Relaxed structures from a DFT study of these cases:
- an O vacancy with added N near the interface of amorphous SiO2 on amorphous InGaZnO4
- an O vacancy near the interface of amorphous SiO2 on amorphous InGaZnO4

They can include metastable forms and reference structures, such as a clean host or a free molecule. Learned potentials proposed many of the starting structures, and made any amorphous part.

A periodic cell (Ga20In20NO149Si35Zn20, charge +1), relaxed in HSE06:
245
Lattice="11 0 0 0 11 0 0 0 26.3236" pbc="T T T"
Si 9.322 10.161 0.042
O 4.756 10.371 0.018
O 7.633 10.034 0.166
O 9.76 0.635 0.337
O 6.707 1.964 0.424
Zn 0.469 5.878 0.506
O 1.577 7.563 0.518
Zn 8.843 2.22 0.579
O 4.636 3.838 0.567
Ga 6.276 0.219 0.705
O 2.157 2.554 0.698
O 2.132 10.49 0.819
In 5.414 5.868 0.932
O 9.572 6.142 0.93
O 6.658 7.531 1.119
O 10.047 9.147 1.108
In 8.667 7.699 1.788
Zn 3.007 3.944 1.944
Ga 0.95 8.839 1.874
O 9.07 3.371 2.103
O 1.087 4.84 2.133
In 1.929 1.091 2.186
O 6.045 10.848 2.468
O 4.311 5.502 2.68
Zn 4.615 9.466 2.715
Ga 10.709 3.731 2.795
O 2.742 8.554 2.84
O 10.992 7.628 3.091
O 0.751 10.356 3.123
O 0.436 2.117 3.228
O 5.973 2.919 3.178
O 3.524 0.019 3.36
O 3.118 2.609 3.411
Zn 7.857 2.705 3.402
O 8.188 8.683 3.521
Ga 5.552 4.592 3.783
O 7.047 5.657 3.777
Zn 0.85 6.034 3.799
Zn 3.659 7.073 3.759
Zn 7.501 10.447 3.77
In 5.069 1.265 4.007
O 8.555 1.04 4.142
Ga 2.245 9.937 4.146
O 5.147 8.3 4.286
O 10.387 4.692 4.414
In 10.641 0.747 4.568
Zn 6.878 7.479 4.554
In 9.92 8.288 4.763
O 2.398 6.247 4.963
Ga 2.557 2.282 5.148
In 8.458 5.108 5.332
O 6.292 10.985 5.255
O 1.698 0.655 5.395
O 7.361 3.357 5.532
O 4.813 4.715 5.469
O 8.466 7.111 5.71
O 2.466 9.118 5.719
O 10.076 10.085 5.669
O 4.247 1.923 5.853
Zn 5.249 9.387 5.973
In 7.979 1.378 6.242
O 10.149 2.056 6.179
O 1.887 3.663 6.209
Zn 10.916 3.861 6.199
O 0.131 7.216 6.16
Ga 3.177 5.057 6.309
Ga 1.881 7.586 6.5
Ga 5.739 3.667 6.725
O 6.216 8.112 7.181
O 9.513 4.951 7.266
In 2.087 10.612 7.263
O 4.265 10.232 7.44
O 6.233 1.991 7.464
O 2.96 6.467 7.467
Ga 4.636 1.055 7.568
Ga 10.054 6.759 7.602
Zn 9.978 10.066 7.59
O 6.623 4.949 7.83
O 7.974 10.813 7.791
O 4.05 4.024 7.871
Zn 10.559 1.878 8.137
Ga 7.541 8.978 8.067
O 2.893 1.368 8.232
O 9.265 8.329 8.189
O 1.652 8.755 8.264
O 0.351 0.138 8.357
O 8.669 2.303 8.355
Zn 5.687 6.656 8.418
Ga 2.538 3.129 8.545
Ga 8.021 4.013 8.677
O 0.704 3.377 8.856
O 0.347 6.295 8.884
Ga 7.19 1.2 9.155
O 5.319 0.639 9.426
In 2.288 7.077 9.436
In 4.865 9.595 9.537
O 4.4 7.626 9.586
Ga 10.784 4.79 9.732
Zn 5.14 4.08 9.787
O 6.936 9.049 9.801
O 6.813 3.051 9.917
Zn 1.007 9.697 9.931
O 8.917 4.985 9.988
O 3.442 3.141 10.264
O 6.007 5.771 10.542
O 3.134 5.72 10.743
O 3.095 10.298 10.67
O 7.871 0.515 10.774
In 3.707 1.227 10.896
O 10.525 10.483 10.891
In 8.584 9.538 11.09
O 1.545 8.219 11.226
Ga 7.719 5.695 11.316
O 9.715 7.597 11.272
Ga 10.891 1.146 11.401
O 9.765 2.54 11.407
O 0.521 4.918 11.407
Ga 4.569 6.65 11.409
Zn 2.334 4.134 11.553
O 1.549 1.774 11.809
In 7.673 2.33 11.78
N 8.363 7.396 11.887
O 5.505 1.758 12.065
O 4.592 8.335 12.28
In 0.407 6.866 12.421
Zn 10.464 3.852 12.65
O 7.445 4.29 12.555
In 2.644 9.398 12.624
O 4.556 5.499 13.133
O 3.551 0.578 13.248
O 9.118 10.016 13.32
Si 5.099 1.067 13.48
O 2.512 3.926 13.51
O 2.18 6.63 13.472
O 0.94 10.429 13.549
O 10.106 5.497 13.633
Zn 8.726 7.704 13.74
O 5.989 10.652 13.652
Ga 5.376 8.859 13.839
In 1.855 1.835 13.932
Si 3.091 5.414 13.938
O 8.244 1.841 13.972
In 5.925 4.076 13.968
O 10.662 8.116 14.009
O 10.803 2.518 14.082
Si 10.584 9.714 14.088
Zn 7.767 0.007 14.288
O 5.352 2.205 14.576
O 6.754 7.902 14.559
O 3.772 9.102 14.731
Si 9.42 2.455 14.925
Si 9.721 5.36 15.189
O 8.982 3.94 15.404
O 6.318 5.324 15.47
O 3.421 5.507 15.523
O 8.647 6.574 15.524
O 10.233 10.139 15.631
Si 7.002 6.71 15.697
O 2.172 1.848 15.896
O 0.008 5.478 16.127
O 9.612 1.581 16.269
Si 3.887 9.602 16.284
O 5.227 10.536 16.317
O 7.785 10.775 16.416
Si 9.415 0.038 16.672
O 2.592 10.397 16.773
O 4.391 3.625 17.024
Si 3.567 5.003 17.041
O 6.622 7.308 17.133
Si 2.366 0.966 17.194
Si 6.387 0.102 17.276
O 4.209 8.378 17.255
O 6.202 1.685 17.476
Si 0.553 5.394 17.636
O 2.071 4.832 17.654
Si 4.867 2.456 18.01
O 4.439 5.982 18.003
Si 5.24 7.374 17.982
O 3.659 1.389 18.095
O 1.085 1.058 18.166
O 0.533 6.904 18.23
O 9.812 10.755 18.188
O 10.554 4.459 18.499
O 6.443 10.366 18.697
Si 10.805 0.721 19.06
O 9.932 2.039 19.373
O 5.735 7.948 19.419
O 5.262 3.067 19.451
O 2.546 8.003 19.587
Si 1.081 7.319 19.683
Si 10.275 3.55 19.804
Si 5.827 9.505 19.92
O 4.287 9.874 20.257
O 0.105 8.376 20.415
O 0.249 10.998 20.411
O 3.058 4.014 20.479
O 1.212 5.979 20.558
O 0.601 3.466 20.713
Si 4.635 3.838 20.709
O 9.062 4.151 20.705
Si 3.271 8.759 20.828
O 5.228 5.336 20.878
Si 1.695 4.556 21.123
Si 0.56 9.682 21.274
O 6.661 9.782 21.253
O 3.996 7.63 21.74
O 2.127 9.537 21.65
O 4.902 2.996 22.055
Si 4.976 6.391 22.076
Si 8.77 3.991 22.288
O 6.43 6.961 22.429
O 7.485 3.06 22.531
O 1.857 4.761 22.708
O 10.791 9.785 22.662
O 8.844 8.056 22.813
Si 6.728 10.387 22.771
O 6.048 0.847 22.883
Si 6.07 2.444 23.016
O 10.113 3.444 22.991
O 8.496 5.431 23.026
O 8.315 10.631 23.03
Si 7.81 6.901 23.22
O 4.33 5.563 23.328
Si 9.394 9.487 23.363
O 6.094 9.384 23.835
Si 2.878 5.091 23.901
O 5.752 2.906 24.536
Si 10.544 3.484 24.555
O 2.355 6.385 24.742
O 0.707 2.395 24.805
O 2.941 3.727 24.777
O 7.561 6.959 24.827
O 9.658 9.464 24.944
O 2.954 0.958 25.099
O 10.886 4.973 25.134
O 2.837 9.135 25.065
O 9.109 3.238 25.305
Si 2.215 2.402 25.41
In 8.694 5.312 25.632
In 6.182 8.501 25.633
Si 2.765 7.63 25.702
Si 3.153 10.526 25.879
Si 5.933 3.273 26.098
O 4.316 7.331 26.173
O 6.863 4.61 26.306

A periodic cell (Ga20In20NO149Si35Zn20, charge +1), relaxed in HSE06:
245
Lattice="11 0 0 0 11 0 0 0 26.3236" pbc="T T T"
O 4.74 10.37 0.01
Si 9.296 10.139 0.08
O 7.607 10.027 0.158
O 9.738 0.61 0.396
O 6.697 1.964 0.406
O 4.626 3.832 0.548
O 1.534 7.559 0.508
Zn 8.835 2.214 0.576
Zn 0.432 5.867 0.553
Ga 6.26 0.222 0.693
O 2.152 2.561 0.701
O 2.116 10.505 0.805
In 5.377 5.863 0.915
O 9.53 6.12 0.975
O 6.627 7.521 1.118
O 9.976 9.11 1.163
In 8.602 7.654 1.866
Ga 0.901 8.792 1.895
Zn 2.998 3.928 1.957
O 9.046 3.33 2.135
In 1.9 1.077 2.176
O 1.058 4.814 2.165
O 6.036 10.848 2.454
O 4.309 5.476 2.682
Zn 4.596 9.452 2.675
Ga 10.682 3.701 2.827
O 2.69 8.529 2.82
O 10.957 7.57 3.1
O 0.719 10.321 3.122
O 5.967 2.926 3.18
O 0.423 2.088 3.251
O 3.505 10.996 3.333
O 3.111 2.581 3.413
Zn 7.84 2.626 3.422
O 8.137 8.596 3.644
Zn 3.632 7.059 3.735
Ga 5.545 4.592 3.808
Zn 0.819 5.988 3.85
Zn 7.438 10.378 3.788
O 7.011 5.695 3.933
In 5.036 1.264 3.986
Ga 2.229 9.914 4.126
O 8.533 0.958 4.166
O 5.104 8.29 4.223
O 10.355 4.64 4.458
In 10.622 0.708 4.583
Zn 6.815 7.472 4.824
In 9.935 8.249 4.778
O 2.393 6.225 4.96
Ga 2.541 2.257 5.15
O 6.207 10.954 5.229
O 1.696 0.619 5.375
In 8.427 5.042 5.383
O 7.324 3.276 5.546
O 4.763 4.654 5.481
O 2.533 9.094 5.699
O 10.175 10.019 5.701
O 4.238 1.923 5.867
O 8.592 7.043 5.879
Zn 5.059 9.402 5.883
O 10.132 1.973 6.229
O 1.857 3.638 6.189
O 0.169 7.193 6.166
In 7.958 1.328 6.26
Zn 10.885 3.775 6.26
Ga 3.134 5.019 6.295
Ga 1.91 7.579 6.514
Ga 5.674 3.58 6.721
O 6.181 7.986 6.882
In 2.011 10.576 7.24
O 9.473 4.867 7.3
O 6.181 1.908 7.494
O 3.026 6.442 7.451
Ga 9.974 6.745 7.528
O 4.237 10.2 7.461
Ga 4.554 1.028 7.604
Zn 9.925 10.026 7.609
O 6.587 4.917 7.747
O 7.945 10.717 7.686
Ga 7.443 8.905 7.832
O 4.004 3.949 7.938
O 2.796 1.325 8.178
Zn 10.497 1.8 8.249
O 1.67 8.716 8.24
Zn 5.564 6.618 8.288
O 9.171 8.301 8.262
O 0.311 0.062 8.394
O 8.597 2.233 8.362
Ga 2.47 3.062 8.589
Ga 7.983 3.979 8.614
O 0.643 3.358 8.822
O 0.32 6.263 8.806
Ga 7.057 1.208 9.174
In 2.254 7.015 9.408
O 5.176 0.651 9.503
O 4.364 7.598 9.545
O 6.779 8.953 9.548
In 4.748 9.597 9.545
Ga 10.745 4.792 9.691
Zn 5.033 4.02 9.806
O 6.748 3.055 9.883
O 8.886 4.888 9.967
Zn 0.999 9.677 9.961
O 3.31 3.024 10.341
O 5.989 5.734 10.468
O 7.777 0.422 10.715
O 3.176 5.665 10.699
In 8.511 9.395 10.663
O 3.026 10.193 10.76
O 10.398 10.279 10.858
In 3.537 1.14 11.08
O 9.765 7.335 11.128
Ga 7.695 5.698 11.211
O 1.522 8.097 11.168
Ga 4.609 6.639 11.345
O 0.485 4.861 11.384
O 9.707 2.363 11.514
Zn 2.313 4.172 11.561
In 7.655 2.358 11.721
N 8.406 7.427 11.691
Ga 10.607 0.802 11.86
O 1.347 1.487 12.008
O 5.606 1.901 12.11
O 4.698 8.327 12.251
In 0.362 6.82 12.401
O 7.496 4.367 12.511
Zn 10.409 3.795 12.613
In 2.661 9.056 12.688
O 4.574 5.536 13.103
O 3.659 0.752 13.258
O 2.223 6.757 13.444
O 9.715 10.819 13.405
Si 5.205 1.196 13.512
O 2.475 4.031 13.507
O 10.094 5.515 13.649
Zn 8.673 7.595 13.591
O 6.13 10.767 13.648
O 10.457 8.261 13.799
Ga 5.497 8.977 13.781
O 1.264 10.175 13.788
In 6.012 4.131 13.949
Si 3.124 5.493 13.92
In 1.877 1.903 13.985
O 8.204 2.075 14.074
Zn 7.94 0.189 14.211
O 10.831 2.655 14.155
Si 10.758 9.79 14.189
O 6.87 7.985 14.49
O 5.408 2.307 14.642
O 3.914 9.12 14.708
Si 9.46 2.542 15.005
Si 9.774 5.417 15.232
O 6.347 5.441 15.417
O 3.44 5.584 15.504
O 8.698 6.636 15.524
O 9.074 4.01 15.586
Si 7.061 6.806 15.671
O 10.306 9.991 15.755
O 2.159 1.945 15.947
O 0.093 5.615 16.116
O 9.723 1.528 16.238
Si 3.967 9.663 16.252
O 5.305 10.59 16.296
O 7.854 10.804 16.406
Si 9.484 0.004 16.695
O 2.666 10.473 16.694
O 4.435 3.688 17.006
Si 3.617 5.07 17.021
O 6.649 7.433 17.081
Si 2.413 1.01 17.2
Si 6.46 0.154 17.262
O 4.23 8.461 17.268
O 6.263 1.738 17.462
Si 0.612 5.481 17.635
O 2.127 4.915 17.654
Si 4.923 2.514 17.984
O 4.506 6.051 17.966
Si 5.281 7.455 17.961
O 3.72 1.442 18.076
O 1.16 1.016 18.212
O 0.582 6.982 18.247
O 9.843 10.781 18.232
O 10.604 4.534 18.479
O 6.488 10.427 18.692
Si 10.847 0.751 19.084
O 9.995 2.099 19.326
O 5.31 3.131 19.425
O 5.786 8.005 19.403
O 2.591 8.074 19.603
Si 1.131 7.383 19.702
Si 10.316 3.607 19.775
Si 5.882 9.559 19.917
O 4.345 9.928 20.277
O 0.154 8.431 20.445
O 0.242 0.062 20.472
O 3.09 4.04 20.462
O 1.273 6.032 20.558
O 0.632 3.52 20.694
Si 4.669 3.877 20.693
O 9.098 4.187 20.686
Si 3.315 8.825 20.847
O 5.239 5.382 20.879
Si 1.735 4.597 21.109
Si 0.594 9.739 21.311
O 6.724 9.816 21.25
O 2.17 9.615 21.661
O 4.025 7.681 21.755
O 4.939 3.021 22.029
Si 4.992 6.431 22.084
Si 8.799 4.021 22.27
O 6.451 6.992 22.432
O 7.516 3.084 22.507
O 1.884 4.778 22.696
O 10.833 9.801 22.709
O 8.872 8.077 22.833
Si 6.767 10.41 22.777
O 6.087 0.872 22.876
Si 6.101 2.469 22.997
O 10.132 3.473 22.991
O 8.515 5.456 23.01
O 8.35 10.648 23.066
Si 7.831 6.922 23.221
O 4.345 5.595 23.334
Si 9.428 9.502 23.399
O 6.11 9.408 23.831
Si 2.892 5.109 23.899
O 5.774 2.938 24.513
Si 10.541 3.501 24.562
O 2.347 6.397 24.732
O 0.706 2.415 24.813
O 2.943 3.742 24.773
O 7.565 6.966 24.827
O 9.678 9.462 24.983
O 2.953 0.974 25.092
O 2.811 9.143 25.063
O 10.869 4.989 25.156
O 9.107 3.24 25.308
Si 2.217 2.418 25.41
In 8.684 5.321 25.643
In 6.175 8.503 25.624
Si 2.735 7.639 25.702
Si 3.137 10.537 25.871
Si 5.932 3.279 26.084
O 4.287 7.345 26.182
O 6.856 4.616 26.315

A periodic cell (Ga20In20NO149Si35Zn20, net moment 1 μB), relaxed in HSE06:
245
Lattice="11 0 0 0 11 0 0 0 26.3236" pbc="T T T"
O 6.863 4.553 0.006
O 4.75 10.319 0.025
Si 9.301 10.075 0.086
O 7.61 9.963 0.163
O 9.736 0.55 0.39
O 6.702 1.897 0.407
O 1.551 7.491 0.528
Zn 8.834 2.154 0.595
O 4.634 3.763 0.565
Zn 0.427 5.806 0.6
Ga 6.27 0.156 0.719
O 2.166 2.494 0.731
O 2.127 10.446 0.819
In 5.389 5.802 0.924
O 9.521 6.053 1
O 6.641 7.461 1.123
O 9.986 9.052 1.169
In 8.613 7.608 1.881
Ga 0.942 8.725 1.921
Zn 3.004 3.869 1.983
In 1.918 1.003 2.21
O 9.06 3.213 2.189
O 1.055 4.727 2.192
O 6.065 10.775 2.481
O 4.332 5.402 2.685
Zn 4.632 9.381 2.738
O 2.733 8.463 2.846
Ga 10.699 3.598 2.871
O 10.989 7.484 3.09
O 0.764 10.253 3.128
O 6.01 2.83 3.197
O 0.451 1.997 3.318
O 3.525 10.936 3.349
O 3.142 2.531 3.451
Zn 7.873 2.482 3.485
O 8.175 8.541 3.67
Ga 5.566 4.501 3.803
Zn 3.677 6.99 3.759
O 7.031 5.602 3.938
Zn 0.818 5.901 3.9
Zn 7.424 10.294 3.865
In 5.051 1.195 4.021
Ga 2.255 9.848 4.165
O 8.572 0.827 4.251
O 5.157 8.205 4.269
O 10.373 4.52 4.501
In 10.656 0.612 4.666
In 9.97 8.155 4.78
O 2.432 6.132 4.942
Zn 6.853 7.385 4.869
Ga 2.59 2.203 5.187
O 6.168 10.879 5.27
O 1.769 0.561 5.403
In 8.425 4.932 5.386
O 4.781 4.572 5.466
O 7.319 3.151 5.596
O 2.671 9.009 5.712
O 10.605 9.82 5.711
O 8.617 6.943 5.841
O 4.291 1.885 5.923
Zn 5.063 9.307 5.978
O 0.21 7.005 6.112
O 10.121 1.868 6.307
O 1.893 3.557 6.267
Zn 10.899 3.655 6.324
Ga 3.172 4.978 6.293
In 7.945 1.246 6.37
Ga 1.911 7.528 6.518
Ga 5.66 3.501 6.747
O 6.248 7.937 6.952
O 9.469 4.764 7.289
In 2.056 10.489 7.254
O 3.021 6.383 7.449
O 8.23 10.484 7.394
Ga 10.028 6.612 7.511
O 6.176 1.831 7.638
Zn 10.091 9.807 7.591
O 4.28 10.155 7.58
Ga 4.556 0.972 7.676
O 6.613 4.885 7.681
O 4.02 3.899 7.909
Ga 7.548 8.85 7.868
O 2.796 1.264 8.208
O 1.608 8.621 8.175
Zn 10.405 1.649 8.325
O 9.235 8.119 8.264
Zn 5.694 6.618 8.371
O 0.366 10.987 8.406
O 8.519 2.179 8.496
Ga 2.429 3.025 8.472
Ga 7.988 3.994 8.596
O 0.594 3.249 8.753
O 0.369 6.152 8.797
In 2.299 6.971 9.397
Ga 6.873 1.432 9.485
O 4.367 7.648 9.5
O 6.874 9.179 9.562
O 5.094 0.704 9.709
Ga 10.791 4.661 9.675
In 4.787 9.618 9.73
Zn 4.873 4.105 9.827
O 6.661 3.278 9.934
O 8.95 4.881 9.924
Zn 0.977 9.67 9.978
O 3.169 3.031 10.26
O 6.26 6.087 10.4
O 3.485 5.571 10.565
O 2.896 10.141 10.748
O 10.348 10.399 10.77
In 8.469 9.496 10.863
O 7.737 0.695 10.986
In 3.186 1.134 10.999
O 1.441 8.023 11.092
Ga 7.929 5.901 11.173
O 0.564 4.981 11.325
Ga 4.769 6.736 11.306
O 9.813 2.585 11.398
N 9.107 7.392 11.372
Zn 2.392 4.281 11.527
Ga 10.597 0.944 11.757
In 7.787 2.784 11.781
O 1.304 1.608 11.965
O 4.76 8.47 12.079
In 0.124 6.933 12.292
O 5.759 2.542 12.35
Zn 10.624 3.87 12.638
O 7.589 4.739 12.565
In 2.704 8.918 12.732
O 7.569 9.364 12.775
O 3.637 1.175 13.063
O 4.552 5.723 13.081
O 9.937 0.075 13.315
Zn 7.896 0.276 13.273
O 2.174 6.873 13.396
Si 5.157 1.559 13.526
O 2.448 4.18 13.464
Ga 5.753 9.207 13.54
O 5.95 0.132 13.577
O 10.218 5.545 13.64
O 10.39 8.426 13.661
O 1.37 10.156 13.745
O 8.236 2.115 13.903
In 5.957 4.245 13.873
Si 3.102 5.635 13.902
Zn 8.531 8.117 13.913
In 1.913 2.053 13.979
Si 10.826 9.933 14.093
O 10.864 2.695 14.152
O 4.073 9.253 14.509
O 6.657 7.897 14.606
O 5.176 2.54 14.779
Si 9.438 2.539 14.92
Si 9.739 5.442 15.176
O 8.641 6.645 15.448
O 9.045 4.021 15.475
O 6.322 5.336 15.503
O 3.395 5.654 15.493
O 10.283 10.046 15.632
Si 6.986 6.735 15.708
O 2.13 1.975 15.944
O 0.001 5.651 16.141
Si 4.07 9.706 16.08
O 9.645 1.548 16.171
O 5.363 10.653 16.261
Si 9.459 0.014 16.632
O 2.747 10.489 16.551
O 7.869 10.729 16.581
Si 3.563 5.121 17.017
Si 2.483 0.995 17.137
O 4.393 3.76 17.066
O 4.299 8.459 17.064
O 6.681 7.289 17.186
Si 6.478 0.203 17.273
O 6.316 1.806 17.423
O 2.063 4.923 17.619
Si 0.551 5.486 17.637
Si 4.959 2.546 17.94
Si 5.249 7.482 17.921
O 3.795 1.43 17.998
O 4.384 6.129 17.989
O 9.981 10.755 18.128
O 1.288 0.971 18.221
O 0.541 6.975 18.28
O 10.57 4.526 18.498
O 6.355 10.553 18.751
Si 10.938 0.703 19.024
O 10.074 2.046 19.282
O 5.329 3.107 19.42
O 5.673 8.088 19.367
O 2.557 8.102 19.615
Si 1.117 7.366 19.722
Si 10.324 3.554 19.764
Si 5.796 9.618 19.927
O 0.283 0.006 20.429
O 4.276 9.962 20.379
O 3.095 3.995 20.465
O 0.119 8.375 20.494
O 1.315 6.015 20.571
O 0.63 3.507 20.701
Si 4.679 3.844 20.678
O 9.088 4.076 20.691
O 5.232 5.356 20.874
Si 3.279 8.806 20.889
Si 1.747 4.567 21.108
Si 0.565 9.704 21.32
O 6.675 9.791 21.261
O 2.121 9.538 21.741
O 4.005 7.64 21.761
O 4.956 3 22.025
Si 4.981 6.396 22.082
Si 8.801 3.948 22.276
O 6.441 6.953 22.436
O 7.529 3.005 22.542
O 1.89 4.725 22.703
O 10.764 9.828 22.692
O 8.862 8.029 22.835
Si 6.708 10.358 22.792
O 6.036 0.824 22.904
Si 6.091 2.422 23.006
O 10.136 3.425 23.016
O 8.507 5.399 22.988
O 8.285 10.591 23.114
Si 7.827 6.863 23.213
O 4.345 5.551 23.337
Si 9.391 9.463 23.405
O 6.049 9.349 23.841
Si 2.896 5.057 23.905
O 5.765 2.896 24.523
Si 10.546 3.456 24.585
O 2.351 6.344 24.74
O 0.711 2.371 24.845
O 2.943 3.694 24.792
O 7.566 6.902 24.822
O 9.674 9.399 24.984
O 2.957 0.921 25.111
O 2.822 9.085 25.082
O 10.87 4.947 25.177
O 9.115 3.192 25.337
Si 2.225 2.366 25.436
In 6.175 8.445 25.63
In 8.685 5.275 25.655
Si 2.745 7.578 25.715
Si 3.148 10.482 25.888
Si 5.936 3.216 26.096
O 4.298 7.279 26.189

A periodic cell (Ga20In20NO149Si35Zn20, net moment 1 μB), relaxed in HSE06:
245
Lattice="11 0 0 0 11 0 0 0 26.3236" pbc="T T T"
Si 9.316 10.085 0.091
O 7.627 9.974 0.175
O 9.761 0.556 0.405
O 6.717 1.904 0.411
O 1.55 7.503 0.52
Zn 8.843 2.156 0.585
O 4.649 3.769 0.554
Zn 0.433 5.81 0.583
Ga 6.276 0.164 0.712
O 2.167 2.512 0.71
O 2.163 10.472 0.806
In 5.391 5.807 0.911
O 9.527 6.055 0.982
O 6.645 7.462 1.11
O 9.996 9.049 1.165
In 8.614 7.606 1.864
Ga 0.915 8.713 1.923
Zn 2.986 3.881 1.968
In 1.899 1.014 2.186
O 9.039 3.223 2.176
O 1.038 4.736 2.185
O 6.029 10.777 2.468
O 4.301 5.415 2.663
Zn 4.594 9.388 2.732
O 2.703 8.467 2.846
Ga 10.677 3.609 2.857
O 10.959 7.484 3.094
O 0.736 10.258 3.106
O 5.975 2.836 3.182
O 0.431 2.007 3.303
O 3.108 2.532 3.422
O 3.496 10.937 3.352
Zn 7.841 2.502 3.467
O 8.155 8.56 3.636
Ga 5.527 4.506 3.784
Zn 3.644 6.993 3.754
Zn 7.396 10.306 3.841
O 6.993 5.607 3.902
Zn 0.789 5.901 3.897
In 5.019 1.202 4.006
O 8.54 0.842 4.23
Ga 2.218 9.86 4.162
O 5.124 8.215 4.271
O 10.338 4.528 4.486
In 10.62 0.616 4.637
Zn 6.827 7.4 4.822
In 9.933 8.163 4.777
O 2.396 6.145 4.944
Ga 2.526 2.205 5.152
O 6.154 10.894 5.262
O 1.715 0.556 5.383
O 4.732 4.58 5.444
In 8.391 4.954 5.359
O 7.286 3.168 5.575
O 2.599 9.014 5.712
O 10.54 9.838 5.713
O 8.553 6.967 5.806
O 4.224 1.882 5.88
Zn 5.053 9.317 5.977
O 0.164 7.016 6.117
O 1.838 3.565 6.226
In 7.913 1.248 6.348
O 10.096 1.857 6.295
Zn 10.85 3.654 6.314
Ga 3.123 4.973 6.291
Ga 1.873 7.525 6.52
Ga 5.624 3.531 6.719
O 6.208 7.959 6.98
In 1.962 10.484 7.246
O 9.43 4.793 7.261
O 8.165 10.502 7.441
O 2.975 6.379 7.454
Ga 10.012 6.614 7.528
Ga 4.463 0.98 7.613
O 6.089 1.848 7.573
O 6.57 4.913 7.649
Zn 10.027 9.811 7.589
O 4.224 10.156 7.551
O 3.959 3.893 7.887
Ga 7.516 8.844 7.897
O 2.707 1.265 8.141
O 1.568 8.621 8.189
Zn 10.341 1.656 8.325
O 9.201 8.11 8.266
O 8.449 2.219 8.403
Zn 5.671 6.623 8.375
Ga 2.372 3.014 8.471
O 0.285 10.973 8.456
Ga 7.954 4.023 8.553
O 0.541 3.25 8.74
O 0.347 6.152 8.809
Ga 6.738 1.544 9.365
In 2.278 6.973 9.409
O 4.343 7.647 9.505
O 6.84 9.141 9.606
O 4.994 0.727 9.652
Ga 10.776 4.665 9.689
In 4.726 9.632 9.683
Zn 4.808 4.119 9.81
O 6.594 3.336 9.91
O 8.935 4.813 9.905
Zn 0.914 9.652 10.005
O 3.118 3.011 10.25
O 6.265 6.106 10.405
O 3.48 5.565 10.574
O 7.607 0.797 10.785
O 2.861 10.14 10.751
In 8.295 9.867 10.861
O 10.292 10.367 10.88
In 3.184 1.129 11.038
O 1.421 8.01 11.111
Ga 7.887 5.741 11.188
O 0.556 4.927 11.339
Ga 4.775 6.739 11.314
O 9.768 2.473 11.485
Zn 2.383 4.265 11.539
In 7.735 2.63 11.834
N 9.065 7.037 11.818
Ga 10.617 0.889 11.916
O 1.31 1.587 12.021
O 4.762 8.48 12.076
O 5.712 2.46 12.348
In 0.192 6.886 12.386
Zn 10.572 3.822 12.64
O 7.571 4.575 12.578
In 2.716 8.924 12.742
O 7.591 9.517 12.768
O 3.629 1.105 13.109
O 4.585 5.708 13.075
O 2.217 6.851 13.401
O 9.954 0.021 13.469
O 2.492 4.158 13.472
Zn 8.543 7.938 13.497
Ga 5.776 9.196 13.531
Si 5.143 1.523 13.562
O 5.961 0.122 13.703
O 10.272 5.464 13.685
Zn 7.941 0.173 13.85
O 10.456 8.373 13.77
O 1.402 10.142 13.781
In 5.967 4.225 13.912
Si 3.145 5.613 13.907
In 1.933 2.054 14.028
O 8.25 2.078 14.04
O 10.881 2.666 14.174
Si 10.879 9.863 14.201
O 6.742 7.849 14.452
O 4.108 9.212 14.528
O 5.156 2.538 14.791
Si 9.489 2.538 15.004
Si 9.783 5.44 15.222
O 6.364 5.364 15.498
O 3.445 5.63 15.494
O 8.697 6.633 15.46
O 9.108 4.013 15.564
Si 7.059 6.765 15.637
O 10.418 10.033 15.764
O 2.135 1.996 15.997
Si 4.087 9.683 16.093
O 9.746 1.547 16.25
O 0.071 5.665 16.153
O 5.405 10.594 16.298
O 2.777 10.503 16.53
O 7.923 10.775 16.471
Si 9.531 0.01 16.686
Si 3.622 5.115 17.024
O 4.419 3.734 17.079
O 6.698 7.403 17.073
O 4.262 8.447 17.1
Si 2.493 0.983 17.162
Si 6.536 0.184 17.258
O 6.33 1.778 17.422
O 2.127 4.962 17.648
Si 0.61 5.514 17.649
Si 5.3 7.493 17.882
O 3.804 1.412 18.03
Si 4.977 2.52 17.956
O 4.493 6.106 17.968
O 1.286 0.899 18.234
O 9.924 10.767 18.222
O 0.585 7.006 18.286
O 10.624 4.555 18.508
O 6.499 10.523 18.733
Si 10.94 0.708 19.071
O 10.113 2.077 19.297
O 5.757 8.073 19.333
O 5.362 3.087 19.43
O 2.616 8.123 19.603
Si 1.175 7.394 19.722
Si 10.361 3.587 19.77
Si 5.892 9.598 19.901
O 4.369 9.963 20.332
O 0.29 0.041 20.489
O 3.127 3.995 20.454
O 0.189 8.407 20.503
O 1.374 6.04 20.566
O 0.66 3.537 20.714
Si 4.708 3.839 20.68
O 9.117 4.112 20.688
O 5.262 5.351 20.877
Si 3.351 8.833 20.863
Si 1.789 4.588 21.103
O 6.752 9.773 21.246
Si 0.632 9.727 21.343
O 4.061 7.662 21.743
O 2.205 9.592 21.711
O 4.97 2.997 22.031
Si 5.021 6.407 22.073
Si 8.824 3.969 22.27
O 6.487 6.957 22.416
O 7.544 3.036 22.529
O 1.932 4.747 22.695
O 10.855 9.798 22.735
O 8.91 8.037 22.836
Si 6.783 10.362 22.768
O 6.101 0.825 22.868
Si 6.121 2.421 22.996
O 10.154 3.427 23.005
O 8.543 5.412 23.005
O 8.363 10.605 23.077
Si 7.862 6.882 23.211
O 4.379 5.58 23.339
Si 9.45 9.467 23.405
O 6.13 9.358 23.826
Si 2.929 5.079 23.901
O 5.788 2.873 24.518
Si 10.565 3.459 24.573
O 2.369 6.359 24.736
O 0.736 2.378 24.819
O 2.97 3.712 24.783
O 7.586 6.922 24.817
O 9.689 9.412 24.99
O 2.984 0.94 25.091
O 2.829 9.1 25.071
O 10.887 4.95 25.165
O 9.137 3.191 25.328
Si 2.247 2.382 25.417
In 8.697 5.276 25.633
In 6.19 8.459 25.622
Si 2.751 7.596 25.712
Si 3.169 10.5 25.867
Si 5.951 3.219 26.086
O 4.303 7.301 26.191
O 6.872 4.561 26.304
O 4.777 10.326 26.304
